Relaxed structures: K5NaSe3

In K5NaSe3, every Se atom was replaced by S or Te. Each began in the structure of K5NaSe3, and the atoms and the lattice relaxed within its symmetry.

K5NaS3 (P-62m), held on the lattice of K5NaSe3, relaxed in PBE (Quantum ESPRESSO):
{"group": "P-62m", "cell": {"a": 9.013, "c": 4.823}, "sites": [["K", "2c", "1/3", "2/3", 0], ["K", "3g", 0, 0.2745, 0.5], ["Na", "1a", 0, 0, 0], ["S", "3f", 0, 0.7016, 0]]}
